Relaxed crystal structures

Cs3Tl7Bi4 (C2/m), relaxed in r2SCAN+rVV10:
{"group": "C2/m", "cell": {"a": 19.683, "b": 5.244, "c": 12.14, "beta": 125.23}, "sites": [["Cs", "2a", 0, 0, 0], ["Cs", "4i", 0.3005, 0, 0.3016], ["Tl", "2c", 0, 0, 0.5], ["Tl", "4i", 0.155, 0, 0.4454], ["Tl", "4i", 0.3221, 0, 0.9643], ["Tl", "4i", 0.4983, 0, 0.3108], ["Bi", "4i", 0.1249, 0, 0.8452], ["Bi", "4i", 0.3512, 0, 0.7143]]}

Cs3Tl7Bi4 (Immm), relaxed in r2SCAN+rVV10:
{"group": "Immm", "cell": {"a": 5.334, "b": 11.935, "c": 16.128}, "sites": [["Cs", "2a", 0, 0, 0], ["Cs", "4i", 0, 0, 0.3018], ["Tl", "2d", 0.5, 0, 0.5], ["Tl", "4h", 0, 0.1957, 0.5], ["Tl", "8l", 0, 0.2889, 0.1517], ["Bi", "8l", 0, 0.3644, 0.3479]]}

Na2Tl3Bi (C2/m), relaxed in r2SCAN+rVV10:
{"group": "C2/m", "cell": {"a": 10.527, "b": 4.751, "c": 7.118, "beta": 109.08}, "sites": [["Na", "4i", 0.3359, 0, 0.6702], ["Tl", "2a", 0, 0, 0], ["Tl", "4i", 0.3389, 0, 0.1685], ["Bi", "2c", 0, 0, 0.5]]}

Tl5Bi (C2/m), relaxed in r2SCAN+rVV10:
{"group": "C2/m", "cell": {"a": 11.051, "b": 4.803, "c": 7.115, "beta": 108.48}, "sites": [["Tl", "4i", 0.333, 0, 0.6696], ["Tl", "2a", 0, 0, 0], ["Tl", "4i", 0.3373, 0, 0.172], ["Bi", "2c", 0, 0, 0.5]]}

Rb3Tl7Bi4 (C2/m), relaxed in r2SCAN+rVV10:
{"group": "C2/m", "cell": {"a": 19.474, "b": 5.139, "c": 11.883, "beta": 124.03}, "sites": [["Rb", "2a", 0, 0, 0], ["Rb", "4i", 0.3008, 0, 0.3003], ["Tl", "2c", 0, 0, 0.5], ["Tl", "4i", 0.1567, 0, 0.4486], ["Tl", "4i", 0.3196, 0, 0.9634], ["Tl", "4i", 0.4998, 0, 0.6866], ["Bi", "4i", 0.1225, 0, 0.8428], ["Bi", "4i", 0.3505, 0, 0.7204]]}

AuTl2Bi (Cmcm), relaxed in r2SCAN+rVV10:
{"group": "Cmcm", "cell": {"a": 10.469, "b": 6.672, "c": 6.6}, "sites": [["Au", "4a", 0, 0, 0], ["Tl", "8g", 0.1825, 0.2496, 0.25], ["Bi", "4c", 0, 0.6669, 0.25]]}

AuTl2Bi (Cmcm), relaxed in r2SCAN+rVV10:
{"group": "Cmcm", "cell": {"a": 3.667, "b": 12.65, "c": 9.309}, "sites": [["Au", "4c", 0, 0.7541, 0.25], ["Tl", "8f", 0, 0.1291, 0.057], ["Bi", "4c", 0, 0.4325, 0.25]]}

AuTl2Bi (Cmcm), relaxed in vdW-DF-cx:
{"group": "Cmcm", "cell": {"a": 10.613, "b": 6.822, "c": 6.164}, "sites": [["Au", "4a", 0, 0, 0], ["Tl", "8g", 0.1842, 0.2622, 0.25], ["Bi", "4c", 0, 0.6572, 0.25]]}
